Relaxed point defects in TiW29B32Al4Ge2Ba (P2/m)

Each is one defect in a periodic cell, named by the atoms that it adds and removes. Nearby atoms may have rearranged, and its site needn't be the most stable one. Unless it was free, the lattice is the bulk crystal's, which may come from another functional.

One interstitial O atom (Al8B64Ba2Ge4OTi2W58), relaxed in r2SCAN with the lattice free:
139
Lattice="-4.4126 -0.0001 4.4111 8.8287 -0.0079 0.0065 22.0359 39.9443 -0.0206" pbc="T T T"
B 4.424 6.079 0.006
B 8.839 6.075 0.009
W 6.632 6.768 0.008
W 11.047 6.765 0.012
W 8.841 8.561 0.012
W 13.255 8.557 0.015
B 11.049 9.25 0.014
B 6.634 9.254 0.011
B 11.054 14.537 0.019
B 15.467 14.533 0.022
W 8.847 15.212 0.018
W 13.261 15.212 0.021
Al 11.049 16.916 0.021
Al 15.473 16.912 0.023
Ba 13.257 19.897 0.016
Ba 17.689 19.985 0.037
Al 15.254 23.01 -0.01
Al 19.781 22.957 0.019
O 17.92 22.681 0.268
B 1.114 1.835 1.1
B 5.529 1.831 1.103
W 3.309 2.548 1.096
W 7.724 2.544 1.1
W 5.528 4.333 1.109
W 9.942 4.329 1.112
B 3.321 5.027 1.109
B 7.736 5.023 1.112
B 7.74 10.306 1.115
B 12.154 10.302 1.118
W 5.533 11.015 1.116
W 9.947 11.011 1.12
W 7.741 12.778 1.118
W 12.156 12.775 1.121
B 9.952 13.505 1.124
B 14.366 13.503 1.127
B 14.307 26.412 1.065
B 18.717 26.431 1.064
W 16.507 27.159 1.07
W 20.927 27.151 1.062
W 18.719 28.916 1.067
W 23.135 28.917 1.072
B 16.512 29.628 1.066
B 20.928 29.623 1.069
B 20.934 34.908 1.075
B 25.348 34.905 1.079
W 18.727 35.604 1.073
W 23.141 35.599 1.077
W 20.926 37.388 1.068
W 25.341 37.384 1.071
B 23.147 38.101 1.076
B 27.561 38.097 1.079
Al 13.231 23.011 2.012
Al 17.671 22.958 2.129
W 0.006 -0.005 2.205
W 4.42 -0.009 2.207
B 2.213 0.874 2.207
B 6.628 0.87 2.21
B 2.218 6.08 2.212
B 6.632 6.076 2.215
W 4.426 6.769 2.214
W 8.84 6.765 2.217
W 6.635 8.561 2.217
W 11.049 8.557 2.22
B 8.842 9.248 2.22
B 4.428 9.252 2.216
B 8.847 14.537 2.225
B 13.262 14.533 2.227
W 6.641 15.212 2.224
W 11.055 15.207 2.227
Al 8.849 16.916 2.22
Al 13.263 16.911 2.232
Ge 11.056 18.291 2.227
Ge 15.468 18.283 2.228
Ge 15.463 21.663 2.222
W 15.413 24.699 2.171
W 19.841 24.723 2.189
B 13.207 25.4 2.16
B 17.616 25.372 2.168
B 17.619 30.683 2.171
B 22.033 30.678 2.176
W 15.412 31.375 2.17
W 19.827 31.371 2.175
W 17.622 33.166 2.173
W 22.036 33.163 2.178
B 19.829 33.856 2.176
B 24.243 33.853 2.18
B 19.834 39.061 2.181
B 24.248 39.057 2.185
Ge 11.135 21.628 2.305
B -1.1 1.835 3.313
B 3.314 1.831 3.316
W 1.121 2.548 3.321
W 5.535 2.544 3.324
W 3.32 4.333 3.315
W 7.734 4.329 3.318
B 1.113 5.026 3.313
B 5.527 5.023 3.316
B 5.532 10.306 3.323
B 9.947 10.302 3.326
W 3.326 11.015 3.319
W 7.741 11.011 3.323
W 5.535 12.778 3.324
W 9.949 12.774 3.328
B 7.741 13.507 3.324
B 12.155 13.501 3.327
B 12.096 26.443 3.266
B 16.504 26.415 3.263
W 14.311 27.159 3.265
W 18.714 27.151 3.275
W 16.514 28.923 3.272
W 20.929 28.914 3.275
B 14.308 29.628 3.271
B 18.722 29.623 3.275
B 18.726 34.908 3.28
B 23.14 34.905 3.283
W 16.52 35.603 3.28
W 20.933 35.6 3.283
W 18.738 37.387 3.292
W 23.152 37.384 3.295
B 20.933 38.101 3.289
B 25.347 38.096 3.292
Ti -2.201 -0.005 4.41
Ti 2.214 -0.008 4.413
B 0.007 0.874 4.412
B 4.422 0.87 4.416
W 17.608 24.715 4.367
W 13.199 24.776 4.37
B 10.99 25.4 4.376
B 15.409 25.372 4.375
B 15.412 30.682 4.378
B 19.827 30.677 4.381
W 13.206 31.374 4.377
W 17.621 31.368 4.38
W 15.414 33.167 4.38
W 19.83 33.163 4.383
B 17.623 33.856 4.382
B 22.037 33.853 4.385
B 17.627 39.061 4.387
B 22.042 39.057 4.39
